Relaxed structures: P4/mbm Nb3Si2(100) on P63/mcm Zr5Al3C(10-10)

6 cells of Nb3Si2(100) on 3 of Zr5Al3C(10-10), with [001] along [1-213]; the film is strained by +4.4% and −5.0% in the plane and +0.4% along its normal. The learned potential PET-MAD placed the film on the substrate, for up to three pairs of terminations. DFT then relaxed up to 6 Å on each side of the interface, with the rest of the substrate held and the rest of the film rigid, and the same atoms of each slab alone.

The interface (36 Al, 12 C, 72 Nb, 48 Si and 60 Zr atoms), relaxed in r2SCAN+rVV10:
228
Lattice="5.6168 8.2969 0 -11.2337 8.2969 0 0 0 40.32" pbc="T T F"
Al 1.403 2.499 6.899
Al -7.023 5.797 6.904
Al -1.407 5.797 6.904
Al -4.214 10.796 6.899
Al 1.403 10.796 6.899
Al -7.023 14.094 6.904
Zr -11.227 8.296 7.401
Zr -8.427 8.298 7.397
Zr -5.61 8.296 7.401
Zr -2.811 8.298 7.397
Zr 0.007 8.296 7.401
Zr 2.806 8.298 7.397
Zr -1.401 3.215 8.221
Zr -4.207 5.079 8.221
Zr 1.41 5.079 8.221
Zr -7.018 11.512 8.221
Zr -1.401 11.512 8.221
Zr -4.207 13.376 8.221
Zr 1.406 2.278 9.77
C -2.807 4.147 9.801
C 0.001 4.146 9.803
Zr -7.017 6.014 9.771
Zr -1.4 6.014 9.771
Al -9.827 7.496 9.764
Al -4.21 7.496 9.764
Al 1.407 7.496 9.764
Al -7.022 9.095 9.761
Al -1.405 9.095 9.761
Al 4.211 9.095 9.761
Zr -4.21 10.575 9.77
Zr 1.406 10.575 9.77
C -8.424 12.444 9.801
C -5.616 12.443 9.803
C -2.807 12.443 9.801
C 0.001 12.443 9.803
Zr -7.017 14.31 9.771
Zr -1.403 3.213 11.394
Zr -4.21 5.08 11.395
Zr 1.407 5.08 11.395
Zr -7.02 11.51 11.394
Zr -1.403 11.51 11.394
Zr -4.21 13.377 11.395
Zr 0 0 12.163
Zr -8.425 8.297 12.163
Zr -5.617 8.297 12.163
Zr -2.808 8.297 12.163
Zr 0 8.297 12.163
Zr 2.808 8.297 12.163
Al 1.404 2.486 12.647
Al -7.021 5.811 12.647
Al -1.404 5.811 12.647
Al -4.213 10.783 12.647
Al 1.404 10.783 12.647
Al -7.021 14.107 12.647
Al -1.404 1.662 14.074
Al -4.213 6.635 14.074
Al 1.404 6.635 14.074
Al -7.021 9.959 14.074
Al -1.404 9.959 14.074
Al -4.213 14.932 14.074
Zr -5.617 4.148 14.558
Zr -2.808 4.148 14.558
Zr 0 4.148 14.558
Zr 2.808 4.148 14.558
Zr -5.617 12.445 14.558
Zr -2.808 12.445 14.558
Zr -6.973 7.323 15.332
Zr -1.406 7.412 15.348
Zr 4.189 7.366 15.323
Zr -9.824 9.242 15.282
Zr -4.22 9.209 15.332
Zr 1.389 9.253 15.371
C -8.39 8.247 16.841
Zr -4.209 14.676 16.826
Zr -1.395 1.834 16.915
Al -1.201 5.004 16.889
Zr 1.446 6.529 16.931
Zr -7.008 10.157 16.857
Al -4.269 11.588 16.92
C -5.607 16.556 16.883
Al -4.4 3.353 17.04
Zr -4.182 6.429 17.021
C -5.623 8.27 16.961
C -2.843 8.31 16.958
C -0.022 8.334 17.04
Zr -1.462 10.154 17.019
Al -7.135 13.246 16.999
Al -1.169 13.21 17.018
Al 1.315 3.452 17.069
C 2.811 8.345 17.053
Zr -9.719 9.126 18.39
Zr 4.272 7.408 18.529
Zr -7.03 7.353 18.588
Zr -1.488 7.384 18.555
Zr -4.306 9.237 18.598
Zr 1.371 9.196 18.619
Zr -2.578 4.105 19.088
Al 0.279 5.352 19.121
Zr -2.704 12.38 19.156
Zr -5.651 12.456 19.268
Zr 2.709 4.236 19.515
Al -4.082 14.844 19.519
Zr -0.077 2.61 19.625
Al -7.085 10.02 19.554
Al -4.191 6.697 20.04
Zr 0.229 12.168 19.973
Al -1.809 9.844 20.123
Al -5.588 16.565 20.793
Nb 1.318 7.171 21.242
Si -8.627 8.494 21.226
Nb 3.209 10.025 21.239
Si -1.346 7.147 21.427
Nb -5.967 8.475 21.449
Si 0.509 9.752 21.355
Nb -4.205 11.248 21.441
Nb -0.641 4.551 21.453
Nb -2.341 14.097 21.494
Si -3.246 4.465 21.596
Si -6.988 11.382 21.597
Si -5.13 13.887 21.585
Nb -3.359 8.586 22.311
Nb 2.108 4.484 22.415
Nb 3.957 7.081 22.39
Nb -1.541 11.41 22.378
Nb 0.456 1.846 22.497
Nb -5.321 5.882 22.47
Si 1.991 8.79 23.162
Si -1.815 3.238 23.266
Si 0.089 6.121 23.276
Si -7.401 7.417 23.304
Si -5.498 10.152 23.3
Si -3.65 12.926 23.315
Nb -0.612 8.664 23.567
Nb -8.074 9.982 23.641
Nb 1.219 11.386 23.555
Nb -4.378 15.557 23.572
Nb -2.497 5.896 23.673
Nb -6.223 12.745 23.736
Nb 4.02 9.346 24.647
Nb 0.245 3.858 24.672
Nb 2.176 6.586 24.656
Nb -5.302 7.935 24.682
Nb -3.438 10.719 24.677
Nb -1.581 13.489 24.705
Si -2.727 8.149 24.927
Si -0.856 10.889 24.94
Si -6.472 15.054 24.939
Si -4.606 5.328 24.969
Si -10.223 9.496 24.956
Si -8.38 12.253 24.952
Nb -2.509 3.797 25.791
Nb -0.626 6.591 25.807
Nb -8.123 7.953 25.792
Nb 1.252 9.331 25.764
Nb -6.242 10.706 25.808
Nb -4.373 13.501 25.804
Si -0.396 2.263 26.671
Si 1.476 5.029 26.671
Si -6.013 6.412 26.671
Si 3.349 7.794 26.671
Si -4.141 9.177 26.671
Si -2.268 11.943 26.671
Nb -3.42 6.576 26.998
Nb -1.548 9.341 26.998
Nb -9.037 10.724 26.998
Nb 0.325 12.107 26.998
Nb -7.164 13.49 26.998
Nb -5.292 16.256 26.998
Nb -0.613 4.502 28.01
Nb 1.26 7.267 28.01
Nb -6.229 8.65 28.01
Nb 3.132 10.033 28.01
Nb -4.357 11.416 28.01
Nb -2.485 14.181 28.01
Si -3.204 4.337 28.338
Si -1.332 7.102 28.338
Si -8.821 8.485 28.338
Si 0.54 9.868 28.338
Si -6.949 11.251 28.338
Si -5.076 14.016 28.338
Nb 0.301 1.738 29.176
Nb 2.174 4.504 29.176
Nb -5.316 5.887 29.176
Nb 4.046 7.269 29.176
Nb -3.443 8.652 29.176
Nb -1.571 11.418 29.176
Si -1.823 3.289 30.044
Si 0.05 6.055 30.044
Si -7.439 7.437 30.044
Si 1.922 8.82 30.044
Si -5.567 10.203 30.044
Si -3.695 12.969 30.044
Nb -2.534 5.906 30.325
Nb -0.661 8.672 30.325
Nb -8.15 10.055 30.325
Nb 1.211 11.437 30.325
Nb -6.278 12.82 30.325
Nb -4.406 15.586 30.325
Nb 0.326 3.773 31.3
Nb 2.198 6.538 31.3
Nb -5.291 7.921 31.3
Nb 4.071 9.304 31.3
Nb -3.418 10.687 31.3
Nb -1.546 13.452 31.3
Si -4.592 5.348 31.675
Si -2.719 8.114 31.675
Si -10.208 9.496 31.675
Si -0.847 10.879 31.675
Si -8.336 12.262 31.675
Si -6.464 15.028 31.675
Nb -2.48 3.818 32.565
Nb -0.607 6.583 32.565
Nb -8.096 7.966 32.565
Nb 1.265 9.349 32.565
Nb -6.224 10.732 32.565
Nb -4.352 13.497 32.565
Si -0.368 2.182 33.425
Si 1.504 4.948 33.425
Si -5.985 6.331 33.425
Si 3.376 7.713 33.425
Si -4.113 9.096 33.425
Si -2.241 11.862 33.425
Nb -3.29 6.487 33.502
Nb -1.418 9.252 33.502
Nb -8.907 10.635 33.502
Nb 0.454 12.018 33.502
Nb -7.035 13.401 33.502
Nb -5.163 16.166 33.502

The strained slab of P4/mbm Nb3Si2(100) alone (72 Nb and 48 Si atoms), relaxed in r2SCAN+rVV10:
120
Lattice="5.6168 8.2969 0 -11.2337 8.2969 0 0 0 25.6" pbc="T T F"
Si -3.15 4.251 6.812
Nb -0.415 4.357 6.772
Si -1.277 7.016 6.812
Nb 1.457 7.123 6.772
Si -8.766 8.399 6.812
Nb -6.032 8.506 6.772
Si 0.595 9.782 6.812
Nb 3.33 9.889 6.772
Si -6.894 11.165 6.812
Nb -4.159 11.271 6.772
Si -5.022 13.93 6.812
Nb -2.287 14.037 6.772
Nb 0.376 1.689 7.689
Nb 2.248 4.454 7.689
Nb -5.241 5.837 7.689
Nb 4.12 7.22 7.689
Nb -3.369 8.603 7.689
Nb -1.497 11.368 7.689
Si -1.74 3.231 8.584
Si 0.132 5.997 8.584
Si -7.357 7.38 8.584
Si 2.004 8.762 8.584
Si -5.485 10.145 8.584
Si -3.612 12.911 8.584
Nb -2.447 5.811 8.97
Nb -0.575 8.576 8.97
Nb -8.064 9.959 8.97
Nb 1.298 11.342 8.97
Nb -6.191 12.725 8.97
Nb -4.319 15.49 8.97
Nb 0.336 3.771 9.958
Nb 2.209 6.537 9.958
Nb -5.28 7.919 9.958
Nb 4.081 9.302 9.958
Nb -3.408 10.685 9.958
Nb -1.536 13.451 9.958
Si -4.578 5.32 10.242
Si -2.706 8.085 10.242
Si -10.195 9.468 10.242
Si -0.834 10.851 10.242
Si -8.323 12.234 10.242
Si -6.451 14.999 10.242
Nb -2.462 3.769 11.1
Nb -0.59 6.535 11.1
Nb -8.079 7.917 11.1
Nb 1.283 9.3 11.1
Nb -6.207 10.683 11.1
Nb -4.334 13.449 11.1
Si -0.358 2.225 11.967
Si 1.514 4.991 11.967
Si -5.975 6.374 11.967
Si 3.386 7.756 11.967
Si -4.103 9.139 11.967
Si -2.231 11.905 11.967
Nb -3.382 6.538 12.295
Nb -1.51 9.303 12.295
Nb -8.999 10.686 12.295
Nb 0.362 12.069 12.295
Nb -7.127 13.452 12.295
Nb -5.255 16.217 12.295
Nb -0.575 4.463 13.307
Nb 1.297 7.229 13.307
Nb -6.192 8.612 13.307
Nb 3.17 9.995 13.307
Nb -4.32 11.378 13.307
Nb -2.447 14.143 13.307
Si -3.167 4.299 13.635
Si -1.294 7.064 13.635
Si -8.783 8.447 13.635
Si 0.578 9.83 13.635
Si -6.911 11.213 13.635
Si -5.039 13.978 13.635
Nb 0.339 1.7 14.473
Nb 2.211 4.466 14.473
Nb -5.278 5.849 14.473
Nb 4.083 7.231 14.473
Nb -3.406 8.614 14.473
Nb -1.534 11.38 14.473
Si -1.785 3.251 15.341
Si 0.087 6.016 15.341
Si -7.402 7.399 15.341
Si 1.959 8.782 15.341
Si -5.53 10.165 15.341
Si -3.657 12.931 15.341
Nb -2.496 5.868 15.622
Nb -0.624 8.634 15.622
Nb -8.113 10.017 15.622
Nb 1.248 11.399 15.622
Nb -6.241 12.782 15.622
Nb -4.368 15.548 15.622
Nb 0.364 3.735 16.596
Nb 2.236 6.5 16.596
Nb -5.253 7.883 16.596
Nb 4.108 9.266 16.596
Nb -3.381 10.649 16.596
Nb -1.509 13.414 16.596
Si -4.554 5.31 16.971
Si -2.682 8.076 16.971
Si -10.171 9.458 16.971
Si -0.809 10.841 16.971
Si -8.299 12.224 16.971
Si -6.426 14.99 16.971
Nb -2.442 3.78 17.861
Nb -0.57 6.545 17.861
Nb -8.059 7.928 17.861
Nb 1.303 9.311 17.861
Nb -6.187 10.694 17.861
Nb -4.314 13.459 17.861
Si -0.331 2.144 18.721
Si 1.541 4.91 18.721
Si -5.948 6.293 18.721
Si 3.414 7.675 18.721
Si -4.075 9.058 18.721
Si -2.203 11.824 18.721
Nb -3.253 6.449 18.799
Nb -1.381 9.214 18.799
Nb -8.87 10.597 18.799
Nb 0.492 11.98 18.799
Nb -6.998 13.363 18.799
Nb -5.125 16.128 18.799
